Relaxed structures from a DFT study of Au on Mo's site in free-standing monolayer 2H-MoTe2

They can include metastable forms and reference structures, such as a clean host or a free molecule. Learned potentials proposed many of the starting structures, and made any amorphous part.

A slab (AuMo35Te72, charge +1, net moment 4 μB), relaxed in HSE06:
108
Lattice="21.0747 0 0 -10.5374 18.2512 0 0 0 20" pbc="T T F"
Te -1.764 5.154 8.14
Te 1.765 5.155 8.14
Te 3.528 2.036 8.233
Te 7.039 2.027 8.219
Te 10.538 2.036 8.205
Te 14.036 2.027 8.219
Te 17.547 2.035 8.233
Te 5.27 5.088 8.219
Te 8.782 5.073 8.218
Te 12.293 5.073 8.218
Te 15.805 5.088 8.219
Te -3.521 8.133 8.207
Te 0 8.13 8.23
Te 3.521 8.133 8.207
Te 7.031 8.114 8.208
Te 10.537 8.113 8.221
Te 14.044 8.114 8.208
Te -5.261 11.142 8.217
Te 5.261 11.142 8.217
Te 8.776 11.148 8.226
Te 12.298 11.148 8.226
Te -1.751 11.159 8.207
Te 1.751 11.159 8.207
Te -6.969 14.152 8.188
Te -3.495 14.185 8.231
Te 0 14.191 8.208
Te 3.495 14.184 8.231
Te 6.969 14.152 8.188
Te -5.187 17.2 8.164
Te -1.737 17.238 8.215
Te 1.737 17.238 8.215
Te 5.187 17.2 8.164
Te 0 2.147 8.323
Te 10.537 14.186 8.26
Te -8.623 17.194 8.268
Te 8.622 17.193 8.267
Mo 10.538 0.017 10.005
Mo 8.792 3.04 10.004
Mo 12.283 3.039 10.004
Mo 5.292 3.058 10.002
Mo 15.784 3.058 10.002
Mo -1.838 3.24 9.987
Mo 1.838 3.24 9.987
Mo -3.491 6.112 9.999
Mo 0 6.066 9.994
Mo 3.491 6.113 9.999
Mo 7.025 6.098 10.003
Mo 10.537 6.085 10.005
Mo 14.05 6.098 10.003
Mo -1.771 9.144 10.001
Mo 1.771 9.144 10.001
Mo 5.278 9.12 10.005
Mo 8.773 9.121 10.009
Mo 12.302 9.121 10.009
Mo 15.797 9.12 10.005
Mo 10.537 12.143 10.018
Mo -7.002 12.162 10.012
Mo -3.502 12.151 10.007
Mo 0 12.168 10.005
Mo 3.502 12.15 10.007
Mo 7.002 12.162 10.013
Mo -8.662 15.1 10.026
Mo 8.662 15.099 10.026
Mo -5.26 15.21 10.013
Mo -1.736 15.21 10.006
Mo 1.736 15.21 10.006
Mo 5.26 15.209 10.013
Mo -6.817 18.23 10.016
Mo -3.499 18.232 10.006
Mo 3.499 18.232 10.007
Mo 6.818 18.229 10.016
Au 10.537 17.581 10.055
Te 0 2.093 11.603
Te 7.037 2.031 11.789
Te 10.538 2.037 11.803
Te 14.038 2.031 11.789
Te 17.556 2.05 11.771
Te 3.519 2.05 11.771
Te -1.758 5.143 11.846
Te 1.758 5.143 11.846
Te 5.266 5.088 11.784
Te 8.781 5.073 11.79
Te 12.294 5.073 11.79
Te 15.809 5.088 11.784
Te -3.517 8.127 11.796
Te 0 8.123 11.768
Te 3.517 8.127 11.796
Te 7.027 8.11 11.803
Te 10.537 8.109 11.794
Te 14.048 8.11 11.803
Te -5.255 11.136 11.799
Te 5.255 11.136 11.8
Te 8.772 11.141 11.8
Te 12.303 11.141 11.8
Te -1.749 11.154 11.802
Te 1.749 11.154 11.802
Te -6.956 14.142 11.846
Te 6.956 14.142 11.847
Te -3.489 14.182 11.786
Te 0 14.189 11.803
Te 3.488 14.182 11.787
Te 10.537 14.176 11.789
Te -8.586 17.177 11.803
Te -1.734 17.239 11.796
Te 1.735 17.239 11.796
Te 8.586 17.176 11.803
Te -5.176 17.203 11.86
Te 5.176 17.202 11.86

A slab (AuMo35Te72, net moment 1 μB), relaxed in HSE06:
108
Lattice="21.0747 0 0 -10.5374 18.2512 0 0 0 20" pbc="T T F"
Te 3.534 2.04 8.146
Te -0.06 2.28 8.121
Te -1.777 5.212 8.081
Te 1.768 5.177 8.124
Te -6.913 14.107 8.08
Te -8.591 17.059 8.122
Te -5.17 17.195 8.124
Te 7.05 2.026 8.171
Te 10.548 2.032 8.185
Te 14.051 2.007 8.215
Te 5.28 5.092 8.171
Te 8.792 5.077 8.187
Te 12.302 5.066 8.206
Te 15.807 5.072 8.204
Te -3.523 8.139 8.195
Te 3.525 8.144 8.177
Te 7.034 8.121 8.184
Te 10.538 8.123 8.207
Te 14.045 8.111 8.188
Te 0.005 8.162 8.187
Te -5.251 11.132 8.195
Te -1.743 11.162 8.18
Te 1.757 11.168 8.186
Te 5.263 11.15 8.207
Te 8.764 11.167 8.217
Te 12.295 11.157 8.206
Te -3.468 14.176 8.189
Te 0.013 14.189 8.186
Te 3.501 14.189 8.238
Te 6.946 14.176 8.157
Te -1.723 17.232 8.178
Te 1.749 17.235 8.208
Te 5.207 17.178 8.152
Te 17.563 1.98 8.28
Te 10.492 14.228 8.289
Te 8.838 17.275 8.551
Au 0.584 0.338 9.808
Mo 5.284 3.051 9.936
Mo 1.783 3.181 9.905
Mo -1.8 3.316 9.946
Mo -6.89 18.205 9.906
Mo 10.531 0.013 9.982
Mo 8.792 3.042 9.968
Mo 12.289 3.028 9.989
Mo 15.776 3.06 9.997
Mo -3.49 6.11 9.977
Mo -0.014 6.118 9.953
Mo 3.509 6.115 9.954
Mo 7.03 6.094 9.968
Mo 10.539 6.086 9.982
Mo 14.058 6.1 9.987
Mo 1.77 9.15 9.974
Mo 5.277 9.115 9.982
Mo 8.766 9.13 9.99
Mo 12.312 9.127 9.987
Mo 15.794 9.119 9.985
Mo -1.758 9.154 9.977
Mo 3.497 12.144 9.997
Mo 10.537 12.135 10
Mo -6.99 12.176 9.98
Mo -3.49 12.152 9.977
Mo 0.001 12.169 9.984
Mo 6.988 12.183 10.008
Mo -8.561 15.029 9.95
Mo -5.247 15.182 9.954
Mo -1.728 15.211 9.975
Mo 1.728 15.208 9.997
Mo 5.263 15.206 10.032
Mo -3.487 18.233 9.956
Mo 3.507 18.213 10.007
Mo 8.554 15.042 10.071
Mo 6.761 18.145 10.059
Te -0.048 2.147 11.643
Te -8.706 17.134 11.642
Te 3.506 2.025 11.681
Te 7.02 2.028 11.736
Te 17.594 2.038 11.722
Te 5.265 5.066 11.735
Te 0.008 8.138 11.748
Te -3.486 14.19 11.748
Te 10.562 14.219 11.727
Te 10.528 2.035 11.776
Te 14.043 2.022 11.781
Te 1.76 5.119 11.752
Te 8.779 5.069 11.759
Te 12.297 5.071 11.766
Te 15.815 5.087 11.771
Te -1.749 5.185 11.836
Te -3.514 8.133 11.766
Te 3.515 8.115 11.763
Te 7.026 8.101 11.775
Te 10.539 8.116 11.766
Te 14.049 8.112 11.786
Te -5.25 11.141 11.767
Te 1.744 11.15 11.784
Te 5.249 11.122 11.783
Te -1.749 11.158 11.779
Te 8.771 11.152 11.782
Te 12.313 11.154 11.772
Te -6.919 14.144 11.841
Te -0.01 14.187 11.785
Te 3.471 14.172 11.78
Te 8.604 17.139 11.8
Te -5.225 17.216 11.754
Te -1.752 17.239 11.765
Te 1.72 17.237 11.783
Te 6.908 14.115 11.92
Te 5.146 17.18 11.916

A slab (AuMo35Te72, charge -1), relaxed in HSE06:
108
Lattice="21.0747 0 0 -10.5374 18.2512 0 0 0 20" pbc="T T F"
Te -0.1 2.346 8.023
Te -8.553 16.99 8.02
Te 3.514 2.028 8.106
Te -1.798 5.172 8.115
Te 1.768 5.206 8.073
Te -6.956 14.108 8.113
Te -5.144 17.179 8.073
Te 7.044 2.014 8.157
Te 10.544 2.022 8.196
Te 14.028 2.014 8.221
Te 17.492 2 8.195
Te 5.266 5.094 8.158
Te 8.781 5.069 8.194
Te 12.288 5.067 8.206
Te 15.795 5.074 8.223
Te -3.525 8.144 8.188
Te 7.023 8.121 8.196
Te 10.532 8.108 8.207
Te 14.043 8.108 8.202
Te -0.005 8.158 8.192
Te 3.523 8.157 8.181
Te -5.247 11.127 8.19
Te 8.758 11.141 8.221
Te 12.291 11.142 8.223
Te -1.739 11.164 8.187
Te 1.768 11.18 8.197
Te 5.265 11.171 8.204
Te 10.478 14.148 8.197
Te -3.474 14.167 8.19
Te 0.029 14.192 8.197
Te 3.545 14.214 8.242
Te 7.047 14.217 8.249
Te -1.712 17.223 8.18
Te 1.769 17.225 8.202
Te 5.298 17.245 8.248
Te 8.971 17.348 8.513
Au 0.657 0.377 9.61
Mo 1.73 3.207 9.833
Mo -6.895 18.146 9.832
Mo 5.263 3.039 9.901
Mo 19.14 3.195 9.929
Mo 0.005 6.092 9.934
Mo 3.49 6.107 9.942
Mo 12.339 14.978 9.928
Mo -5.26 15.208 9.933
Mo -3.502 18.221 9.941
Mo 8.771 3.028 9.966
Mo 12.275 3.045 9.996
Mo 15.782 3.036 10.002
Mo -3.496 6.136 9.979
Mo 7.009 6.083 9.966
Mo 10.53 6.079 9.989
Mo 14.034 6.093 9.993
Mo -5.269 9.124 9.991
Mo 5.268 9.134 9.986
Mo 8.774 9.108 9.996
Mo 12.295 9.108 9.993
Mo -1.77 9.151 9.98
Mo 1.765 9.15 9.975
Mo -3.497 12.144 9.979
Mo 10.52 12.149 10.003
Mo -6.972 12.157 9.979
Mo 0.005 12.17 9.989
Mo 3.513 12.163 10.004
Mo 6.993 12.157 10.009
Mo -1.731 15.205 9.974
Mo 1.753 15.213 10.003
Mo 5.298 15.226 10.042
Mo 0.008 18.245 9.985
Mo 3.486 18.228 10.008
Mo 17.496 0.066 10.075
Mo 8.804 15.122 10.076
Te -0.093 2.027 11.513
Te -8.823 17.155 11.513
Te 3.447 1.99 11.594
Te 6.985 2.016 11.718
Te 5.238 5.041 11.718
Te 1.744 5.079 11.737
Te 0.002 8.114 11.734
Te -3.509 14.196 11.735
Te -5.266 17.221 11.735
Te 10.515 2.025 11.77
Te 14.025 2.022 11.784
Te 17.534 2.081 11.811
Te -1.752 5.131 11.774
Te 8.758 5.056 11.755
Te 12.283 5.07 11.781
Te 15.809 5.091 11.758
Te -3.511 8.134 11.781
Te 3.508 8.108 11.756
Te 7.012 8.093 11.771
Te 10.533 8.102 11.781
Te 14.048 8.11 11.785
Te -5.249 11.143 11.78
Te 5.257 11.145 11.796
Te 8.764 11.134 11.785
Te 12.313 11.146 11.759
Te -1.747 11.159 11.781
Te 1.754 11.155 11.783
Te 10.57 14.145 11.809
Te -6.969 14.168 11.775
Te 0 14.193 11.782
Te 3.515 14.197 11.79
Te 7.025 14.175 11.84
Te -1.761 17.235 11.755
Te 1.742 17.231 11.797
Te 5.251 17.248 11.839
Te 8.652 17.165 11.98

A slab (AuMo35Te72, charge -1, net moment 2 μB), relaxed in HSE06:
108
Lattice="21.0747 0 0 -10.5374 18.2512 0 0 0 20" pbc="T T F"
Te -1.756 5.178 8.132
Te 1.757 5.174 8.135
Te -5.177 17.181 8.134
Te 5.172 17.185 8.135
Te 7.028 2.016 8.216
Te 10.536 2.031 8.2
Te 14.044 2.019 8.215
Te 5.257 5.081 8.216
Te 8.776 5.067 8.216
Te 12.297 5.068 8.216
Te 15.816 5.083 8.216
Te -3.514 8.14 8.202
Te 3.517 8.14 8.202
Te 7.025 8.11 8.204
Te 10.538 8.111 8.216
Te 14.05 8.111 8.204
Te 0.002 8.151 8.214
Te -5.249 11.138 8.204
Te 5.252 11.139 8.204
Te 8.772 11.149 8.224
Te -1.745 11.163 8.198
Te 1.749 11.163 8.197
Te 12.307 11.15 8.224
Te -6.948 14.142 8.166
Te 6.956 14.144 8.176
Te -3.484 14.178 8.224
Te 0.001 14.19 8.196
Te 3.488 14.179 8.224
Te -1.736 17.232 8.209
Te 1.734 17.233 8.209
Te 3.503 2.027 8.251
Te 17.569 2.032 8.251
Te -0.002 2.108 8.34
Te 10.536 14.185 8.255
Te -8.626 17.184 8.264
Te 8.614 17.188 8.253
Mo 10.536 0.011 9.996
Mo 8.788 3.03 9.996
Mo 12.284 3.031 9.996
Mo 5.29 3.054 9.994
Mo 15.781 3.056 9.994
Mo -1.796 3.273 9.983
Mo 1.793 3.265 9.983
Mo -3.487 6.128 9.992
Mo 0 6.115 9.988
Mo 3.487 6.129 9.992
Mo 7.018 6.095 9.995
Mo 10.537 6.081 9.997
Mo 14.056 6.095 9.995
Mo -5.27 9.125 9.996
Mo 5.273 9.126 9.996
Mo 8.771 9.116 9.999
Mo 12.304 9.117 9.999
Mo -1.762 9.156 9.994
Mo 1.765 9.157 9.993
Mo -3.494 12.144 9.998
Mo 3.497 12.144 9.998
Mo 10.539 12.141 10.005
Mo -6.976 12.156 10.001
Mo 0.002 12.174 9.996
Mo 6.98 12.157 10.001
Mo -8.627 15.055 10.011
Mo 8.641 15.08 10.012
Mo -5.242 15.199 10.002
Mo -1.726 15.204 9.997
Mo 1.729 15.204 9.997
Mo 5.247 15.202 10.002
Au 10.524 17.503 10.032
Mo -6.774 18.187 10.003
Mo -3.499 18.214 9.997
Mo 3.496 18.219 9.997
Mo 6.771 18.191 10.003
Te -0.001 2.07 11.595
Te 3.496 2.037 11.736
Te 17.577 2.042 11.736
Te 7.026 2.018 11.775
Te 10.536 2.032 11.791
Te 14.045 2.021 11.776
Te 5.254 5.082 11.772
Te 8.775 5.066 11.776
Te 12.298 5.067 11.776
Te 15.819 5.083 11.772
Te -1.751 5.169 11.842
Te 1.751 5.166 11.839
Te -3.511 8.135 11.786
Te 0.002 8.145 11.769
Te 3.514 8.136 11.785
Te 7.023 8.108 11.79
Te 10.538 8.108 11.781
Te 14.053 8.108 11.789
Te -5.245 11.134 11.793
Te 5.248 11.135 11.793
Te 8.769 11.145 11.78
Te 12.31 11.145 11.78
Te -1.743 11.159 11.794
Te 1.747 11.16 11.794
Te -6.939 14.135 11.843
Te 6.946 14.136 11.834
Te -3.48 14.176 11.774
Te 0.001 14.188 11.797
Te 3.484 14.177 11.774
Te 10.537 14.179 11.764
Te -8.599 17.171 11.772
Te -1.735 17.233 11.784
Te 1.732 17.234 11.784
Te 8.589 17.175 11.781
Te -5.171 17.183 11.868
Te 5.165 17.187 11.867

A slab (AuMo35Te72, charge -2, net moment 1 μB), relaxed in HSE06:
108
Lattice="21.0747 0 0 -10.5374 18.2512 0 0 0 20" pbc="T T F"
Te -1.756 5.2 8.133
Te -6.921 14.136 8.14
Te 5.174 17.18 8.145
Te 7.034 2.017 8.221
Te 10.543 2.026 8.21
Te 14.051 2.003 8.23
Te -0.043 2.213 8.247
Te 5.263 5.083 8.221
Te 8.782 5.069 8.222
Te 12.303 5.066 8.222
Te 15.821 5.076 8.227
Te 1.76 5.183 8.152
Te -3.519 8.143 8.21
Te 3.516 8.141 8.21
Te 7.026 8.116 8.211
Te 10.539 8.119 8.221
Te 14.05 8.111 8.209
Te 0 8.158 8.223
Te -5.248 11.136 8.209
Te 5.241 11.138 8.204
Te -1.748 11.161 8.201
Te 1.744 11.161 8.201
Te 8.762 11.164 8.231
Te 12.307 11.159 8.226
Te 6.932 14.144 8.151
Te -3.476 14.174 8.222
Te -0.002 14.182 8.201
Te 3.479 14.177 8.231
Te -8.642 17.117 8.244
Te -5.169 17.186 8.15
Te -1.731 17.226 8.209
Te 1.728 17.22 8.204
Te 3.513 2.03 8.254
Te 17.578 2.016 8.268
Te 10.535 14.206 8.256
Te 8.691 17.192 8.4
Mo 10.538 -0.002 10.001
Au 0.594 0.348 9.988
Mo 8.792 3.032 10
Mo 12.288 3.031 10.001
Mo 15.794 3.05 10.002
Mo 5.294 3.056 9.998
Mo -1.822 3.317 9.999
Mo 1.801 3.281 9.996
Mo -3.483 6.136 10.001
Mo -0.002 6.13 10
Mo 3.495 6.131 10
Mo 7.022 6.097 10
Mo 10.543 6.086 10.001
Mo 14.058 6.097 10.001
Mo 5.269 9.129 10.001
Mo 8.771 9.124 10.001
Mo 12.308 9.123 10.001
Mo 15.802 9.126 10.001
Mo -1.767 9.16 10.001
Mo 1.763 9.159 10.001
Mo -3.491 12.144 10.001
Mo 3.487 12.138 10.002
Mo -6.971 12.167 10.001
Mo -0.003 12.167 10.001
Mo 6.953 12.161 10.003
Mo 10.541 12.151 10.002
Mo -8.595 15.023 9.999
Mo 8.61 15.024 10.005
Mo -5.233 15.189 9.999
Mo -1.726 15.199 10.001
Mo 1.716 15.202 10.002
Mo 5.239 15.196 10.004
Mo -6.793 18.172 9.997
Mo -3.481 18.212 10
Mo 3.471 18.189 10.002
Mo 6.768 18.179 10.007
Te 8.677 17.185 11.628
Te 3.512 2.029 11.74
Te 17.58 2.02 11.738
Te -0.042 2.203 11.741
Te 10.539 14.205 11.748
Te -8.652 17.123 11.742
Te 7.032 2.017 11.778
Te 10.541 2.026 11.791
Te 14.05 2.004 11.774
Te 5.263 5.081 11.778
Te 8.782 5.069 11.778
Te 12.303 5.066 11.78
Te 15.821 5.077 11.776
Te 1.76 5.179 11.845
Te -3.518 8.143 11.792
Te 3.516 8.139 11.791
Te 7.026 8.115 11.791
Te 10.539 8.118 11.781
Te 14.05 8.111 11.794
Te 0 8.157 11.778
Te -5.248 11.137 11.793
Te 5.24 11.137 11.8
Te -1.748 11.161 11.801
Te 1.743 11.161 11.801
Te 8.763 11.163 11.773
Te 12.308 11.159 11.777
Te -3.477 14.175 11.778
Te -0.003 14.182 11.802
Te 3.478 14.176 11.774
Te -5.173 17.187 11.847
Te -1.732 17.227 11.791
Te 1.726 17.22 11.799
Te -1.754 5.199 11.867
Te -6.922 14.138 11.859
Te 6.931 14.142 11.857
Te 5.169 17.179 11.864

A slab (AuMo35Te72, charge +2, net moment 3 μB), relaxed in rev-vdW-DF2:
108
Lattice="21.2289 0 0 -10.6145 18.3848 0 0 0 20" pbc="T T F"
Te -1.785 5.159 8.097
Te 1.785 5.159 8.097
Te 3.597 2.045 8.161
Te 7.099 2.044 8.205
Te 14.13 2.044 8.205
Te 17.631 2.045 8.16
Te 10.614 2.053 8.184
Te 0 2.216 8.178
Te 5.321 5.127 8.19
Te 8.852 5.116 8.196
Te 12.377 5.116 8.196
Te 15.908 5.127 8.19
Te -3.55 8.18 8.185
Te 0 8.172 8.2
Te 3.55 8.18 8.185
Te 7.09 8.182 8.188
Te 10.615 8.184 8.206
Te 14.139 8.182 8.188
Te -5.31 11.231 8.207
Te -1.768 11.236 8.189
Te 1.768 11.236 8.188
Te 5.31 11.231 8.207
Te 8.852 11.248 8.223
Te 12.377 11.248 8.223
Te -7.048 14.282 8.201
Te -3.531 14.293 8.226
Te 0 14.294 8.194
Te 3.531 14.293 8.226
Te 7.048 14.282 8.201
Te -5.241 17.329 8.167
Te 5.241 17.329 8.166
Te -1.754 17.365 8.204
Te 1.754 17.365 8.203
Te 10.615 14.332 8.287
Te -8.719 17.376 8.329
Te 8.719 17.376 8.328
Mo 1.892 3.184 9.943
Mo 19.337 3.183 9.943
Mo 10.615 0.024 10.013
Mo 3.756 0.054 10.042
Mo 17.473 0.054 10.041
Mo 5.318 3.081 10
Mo 8.861 3.069 10.01
Mo 12.367 3.07 10.01
Mo 15.911 3.081 10
Mo -3.515 6.127 9.99
Mo 0 6.066 9.969
Mo 3.514 6.128 9.99
Mo 7.082 6.147 10.004
Mo 10.615 6.137 10.011
Mo 14.147 6.147 10.005
Mo -1.784 9.194 9.998
Mo 1.784 9.194 9.998
Mo 5.32 9.181 10.009
Mo 8.839 9.197 10.021
Mo 12.39 9.197 10.021
Mo 15.91 9.18 10.009
Mo -3.531 12.236 10.017
Mo 3.531 12.236 10.017
Mo -7.066 12.26 10.033
Mo 0 12.25 10.01
Mo 7.066 12.26 10.033
Mo -5.312 15.328 10.039
Mo -1.749 15.323 10.018
Mo 1.749 15.323 10.018
Mo 5.313 15.328 10.039
Mo -3.535 18.37 10.018
Mo 3.535 18.369 10.018
Mo 10.615 12.254 10.052
Mo -8.735 15.255 10.086
Mo 8.735 15.255 10.085
Au 10.615 17.757 10.205
Te 0 1.948 11.508
Te 3.56 2.091 11.831
Te 7.089 2.057 11.814
Te 10.614 2.058 11.838
Te 14.14 2.056 11.813
Te 17.669 2.09 11.831
Te -1.762 5.116 11.832
Te 1.762 5.116 11.832
Te 5.308 5.129 11.806
Te 8.847 5.117 11.821
Te 12.382 5.117 11.821
Te 15.92 5.129 11.807
Te 0 8.144 11.777
Te -3.538 8.162 11.814
Te 3.538 8.162 11.814
Te 7.079 8.17 11.834
Te 10.615 8.173 11.828
Te 14.15 8.17 11.834
Te -5.293 11.21 11.832
Te -1.76 11.218 11.828
Te 1.76 11.218 11.828
Te 5.293 11.21 11.832
Te 8.837 11.224 11.846
Te 12.392 11.224 11.847
Te -3.511 14.283 11.824
Te 0 14.286 11.836
Te 3.512 14.283 11.823
Te -1.748 17.368 11.828
Te 1.748 17.368 11.828
Te -7.002 14.239 11.902
Te 7.003 14.239 11.902
Te 10.614 14.296 11.867
Te -8.58 17.302 11.9
Te -5.213 17.34 11.903
Te 5.214 17.34 11.903
Te 8.58 17.302 11.899

A slab (AuMo35Te72, charge +1, net moment 4 μB), relaxed in rev-vdW-DF2:
108
Lattice="21.2289 0 0 -10.6145 18.3848 0 0 0 20" pbc="T T F"
Te -1.775 5.178 8.116
Te 1.775 5.178 8.115
Te -5.225 17.325 8.138
Te 5.225 17.325 8.139
Te 3.551 2.047 8.202
Te 7.087 2.041 8.199
Te 10.614 2.05 8.181
Te 14.141 2.041 8.199
Te 17.677 2.048 8.201
Te 5.307 5.12 8.196
Te 8.846 5.109 8.195
Te 12.383 5.109 8.195
Te 15.922 5.12 8.196
Te -3.546 8.184 8.187
Te 0 8.181 8.209
Te 3.546 8.184 8.187
Te 7.082 8.172 8.185
Te 10.614 8.173 8.198
Te 14.146 8.172 8.185
Te -5.303 11.224 8.195
Te -1.764 11.236 8.184
Te 1.764 11.236 8.184
Te 5.302 11.224 8.195
Te 8.844 11.232 8.203
Te 12.385 11.232 8.203
Te -7.027 14.262 8.167
Te -3.521 14.286 8.21
Te 0 14.291 8.185
Te 3.521 14.286 8.21
Te 7.027 14.262 8.167
Te 10.615 14.301 8.231
Te -8.68 17.334 8.247
Te 8.679 17.334 8.247
Te -1.751 17.363 8.195
Te 1.751 17.363 8.194
Te 0 2.149 8.296
Mo 10.615 0.018 10.005
Mo 5.321 3.076 10.001
Mo 8.856 3.06 10.004
Mo 12.372 3.06 10.004
Mo 15.908 3.076 10.001
Mo -1.86 3.246 9.986
Mo 1.858 3.247 9.986
Mo -3.513 6.143 9.999
Mo 0 6.096 9.994
Mo 3.512 6.143 9.999
Mo 7.075 6.141 10.003
Mo 10.614 6.128 10.005
Mo 14.153 6.14 10.003
Mo -1.784 9.205 10.001
Mo 1.784 9.205 10.001
Mo 5.318 9.184 10.005
Mo 8.838 9.189 10.008
Mo 12.391 9.189 10.008
Mo 15.911 9.184 10.005
Mo -3.529 12.236 10.007
Mo 3.529 12.236 10.007
Mo 10.614 12.242 10.016
Mo -7.06 12.254 10.011
Mo 0 12.254 10.005
Mo 7.059 12.254 10.011
Mo -8.738 15.22 10.025
Mo 8.738 15.221 10.025
Mo -5.301 15.324 10.013
Mo -1.748 15.319 10.006
Mo 1.748 15.319 10.006
Mo 5.301 15.324 10.013
Mo -6.858 18.377 10.015
Mo -3.533 18.363 10.006
Mo 3.532 18.363 10.006
Mo 6.858 18.379 10.015
Au 10.614 17.715 10.058
Te 0 2.087 11.624
Te 7.085 2.044 11.809
Te 14.144 2.045 11.808
Te 3.542 2.061 11.8
Te 10.614 2.051 11.827
Te 17.686 2.061 11.801
Te 5.303 5.12 11.807
Te 8.844 5.109 11.813
Te 12.384 5.109 11.813
Te 15.925 5.12 11.807
Te -3.543 8.178 11.816
Te 0 8.174 11.789
Te 3.542 8.178 11.816
Te 7.079 8.168 11.826
Te 10.614 8.169 11.815
Te 14.15 8.168 11.825
Te -5.298 11.218 11.82
Te -1.762 11.231 11.824
Te 1.762 11.231 11.824
Te 5.297 11.218 11.82
Te 8.84 11.226 11.821
Te 12.389 11.226 11.821
Te -3.515 14.283 11.808
Te 0 14.289 11.826
Te 3.515 14.283 11.808
Te 10.615 14.291 11.814
Te -8.64 17.314 11.824
Te 8.64 17.314 11.824
Te -1.749 17.364 11.816
Te 1.749 17.364 11.817
Te -1.768 5.165 11.869
Te 1.768 5.165 11.869
Te -7.015 14.252 11.866
Te 7.015 14.252 11.866
Te -5.215 17.327 11.885
Te 5.215 17.328 11.884

A slab (AuMo35Te72, net moment 1 μB), relaxed in rev-vdW-DF2:
108
Lattice="21.2289 0 0 -10.6145 18.3848 0 0 0 20" pbc="T T F"
Te 0 2.193 8.042
Te 3.603 2.034 8.112
Te 17.626 2.035 8.112
Te -1.798 5.158 8.084
Te 1.798 5.158 8.084
Te -3.547 8.195 8.149
Te 3.547 8.195 8.149
Te 7.097 2.032 8.176
Te 10.614 2.045 8.157
Te 14.132 2.033 8.176
Te 5.321 5.133 8.152
Te 8.852 5.116 8.164
Te 12.376 5.116 8.164
Te 15.908 5.134 8.152
Te 0 8.185 8.151
Te 7.088 8.19 8.176
Te 10.614 8.192 8.191
Te 14.141 8.19 8.176
Te -5.311 11.239 8.192
Te -1.769 11.242 8.167
Te 1.769 11.242 8.167
Te 5.312 11.239 8.192
Te 8.857 11.264 8.229
Te 12.372 11.264 8.229
Te -7.062 14.292 8.208
Te -3.536 14.294 8.212
Te 0 14.292 8.168
Te 3.537 14.295 8.212
Te 7.063 14.293 8.208
Te -5.254 17.323 8.163
Te 5.254 17.324 8.163
Te -1.753 17.355 8.167
Te 1.753 17.355 8.167
Te 10.615 14.355 8.34
Te -8.778 17.403 8.396
Te 8.778 17.403 8.397
Mo 1.845 3.108 9.86
Mo 19.383 3.108 9.86
Mo 0 6.103 9.917
Mo 10.615 0.007 9.978
Mo 3.75 0.069 10.024
Mo 17.479 0.069 10.024
Mo 5.311 3.087 9.951
Mo 8.86 3.07 9.973
Mo 12.369 3.07 9.973
Mo 15.918 3.087 9.951
Mo 7.085 6.14 9.972
Mo 10.614 6.134 9.981
Mo 14.143 6.14 9.972
Mo -3.534 6.156 9.951
Mo 3.534 6.156 9.951
Mo -5.303 9.187 9.986
Mo -1.775 9.195 9.966
Mo 1.776 9.195 9.966
Mo 5.303 9.187 9.986
Mo 8.841 9.199 10.007
Mo 12.388 9.199 10.007
Mo -3.527 12.237 9.998
Mo 3.527 12.237 9.998
Mo -7.051 12.257 10.029
Mo 0 12.254 9.984
Mo 7.052 12.257 10.03
Mo -5.307 15.315 10.033
Mo -1.744 15.322 9.991
Mo 1.745 15.322 9.991
Mo 5.308 15.316 10.033
Mo -3.515 18.355 9.985
Mo 3.515 18.355 9.985
Mo 10.615 12.254 10.069
Mo -8.705 15.251 10.126
Mo 8.706 15.251 10.127
Au 10.615 17.642 10.324
Te 0 1.855 11.475
Te -1.755 5.078 11.735
Te 1.755 5.078 11.735
Te 0 8.136 11.747
Te 3.543 2.112 11.774
Te 7.078 2.057 11.766
Te 10.614 2.052 11.791
Te 14.151 2.057 11.766
Te 17.686 2.112 11.775
Te 5.304 5.125 11.765
Te 8.844 5.11 11.786
Te 12.384 5.11 11.786
Te 15.925 5.125 11.765
Te -3.524 8.16 11.787
Te 3.524 8.161 11.787
Te 7.068 8.162 11.8
Te 10.615 8.164 11.805
Te 14.161 8.162 11.8
Te -5.277 11.202 11.817
Te -1.754 11.213 11.798
Te 1.754 11.213 11.798
Te 5.278 11.202 11.817
Te 8.826 11.217 11.84
Te 12.403 11.217 11.84
Te -3.498 14.283 11.803
Te 0 14.285 11.808
Te 3.499 14.283 11.803
Te -1.742 17.366 11.8
Te 1.743 17.366 11.8
Te -6.972 14.219 11.915
Te 6.973 14.219 11.915
Te 10.615 14.291 11.887
Te -5.207 17.35 11.871
Te 5.208 17.351 11.872
Te -8.523 17.283 11.958
Te 8.524 17.284 11.958
